Relaxed point defects in YAuO3 (Pbcm)

Each is one defect in a periodic cell, named by the atoms that it adds and removes. Nearby atoms may have rearranged, and its site needn't be the most stable one. Unless it was free, the lattice is the bulk crystal's, which may come from another functional.

One O vacancy (Au24O71Y24), relaxed in r2SCAN:
119
Lattice="0 0 11.0744 11.3642 0 0 11.3642 12.7472 11.0744" pbc="T T T"
O 4.671 1.068 2.675
O 1.006 0.976 2.751
O 8.569 0.965 2.752
Y 2.822 0.987 4.113
Y 6.547 1.023 4.099
Y 10.377 0.985 4.14
Au 4.009 4.239 4.137
Au 7.81 4.214 4.17
Au 11.599 4.227 4.165
O 0.967 0.958 5.51
O 4.745 1.014 5.48
O 8.536 0.975 5.502
O 3.002 3.187 5.537
O 6.795 3.187 5.537
O 10.602 3.187 5.537
O 8.536 5.399 5.572
O 12.331 5.415 5.564
O 16.11 5.359 5.595
Au 4.009 2.134 6.938
Au 11.599 2.146 6.909
Au 7.81 2.159 6.904
Y 10.377 5.389 6.934
Y 6.547 5.351 6.975
Y 14.186 5.386 6.961
O 4.805 0.881 8.231
O 0.968 0.91 8.268
O 8.582 0.962 8.277
O 6.826 3.183 8.308
O 10.622 3.183 8.312
O 8.569 5.409 8.323
O 12.37 5.398 8.323
O 6.596 7.289 8.312
O 10.418 7.327 8.32
O 14.208 7.342 8.316
O 12.152 9.539 8.317
O 19.714 9.518 8.321
O 16.036 5.306 8.399
O 3.064 2.96 8.533
Y 2.822 0.844 9.596
Y 6.616 0.967 9.649
Y 10.396 0.972 9.673
Au 7.821 4.21 9.702
Au 11.624 4.202 9.703
Y 16.145 7.235 9.707
Y 8.584 7.341 9.7
Y 12.385 7.344 9.699
Au 14.976 10.549 9.687
Au 11.159 10.582 9.689
Au 18.734 10.581 9.688
Au 4.065 3.987 9.964
O 1.034 1.007 11.041
O 4.757 0.99 10.957
O 8.567 0.978 11.051
O 6.821 3.187 11.074
O 10.609 3.187 11.074
O 8.567 5.396 11.098
O 12.398 5.366 11.108
O 6.626 7.315 11.086
O 10.427 7.32 11.078
O 14.208 7.384 11.071
O 12.159 9.56 11.074
O 15.991 9.56 11.074
O 19.732 9.56 11.074
O 14.208 11.737 11.078
O 17.99 11.806 11.062
O 21.792 11.801 11.071
O 16.121 5.384 11.191
Au 4.065 2.386 12.185
Au 7.821 2.164 12.447
Au 11.624 2.172 12.446
Y 12.385 11.777 12.45
Y 19.948 11.779 12.448
Y 16.145 11.886 12.441
Y 6.616 5.407 12.5
Y 10.396 5.401 12.476
Au 11.159 8.538 12.46
Au 18.734 8.54 12.461
Au 14.976 8.571 12.461
Y 14.186 5.529 12.553
O 3.064 3.414 13.616
O 6.826 3.19 13.841
O 10.622 3.19 13.837
O 12.152 9.582 13.832
O 19.714 9.602 13.828
O 14.208 11.779 13.833
O 17.961 11.832 13.837
O 21.782 11.794 13.829
O 8.582 5.412 13.872
O 12.332 5.464 13.881
O 16.17 5.492 13.918
O 6.637 7.358 13.864
O 10.394 7.366 13.856
O 14.191 7.413 13.875
O 15.978 9.567 13.855
Y 8.573 7.347 15.247
Au 11.148 10.592 15.216
Au 14.957 10.591 15.218
Au 18.704 10.613 15.217
Y 12.357 7.37 15.263
Y 16.166 7.384 15.26
O 6.596 7.31 16.626
O 10.389 7.339 16.623
O 14.194 7.322 16.636
O 12.136 9.56 16.612
O 15.946 9.56 16.612
O 19.679 9.56 16.612
O 14.194 11.798 16.587
O 17.96 11.81 16.597
O 21.753 11.782 16.6
Au 11.148 8.528 18.007
Au 14.957 8.53 18.005
Au 18.704 8.508 18.006
Y 16.166 11.737 17.964
Y 12.357 11.751 17.96
Y 19.937 11.773 17.976
O 14.191 11.707 19.348
O 15.978 9.554 19.368
O 18.001 11.763 19.359
O 21.758 11.755 19.367
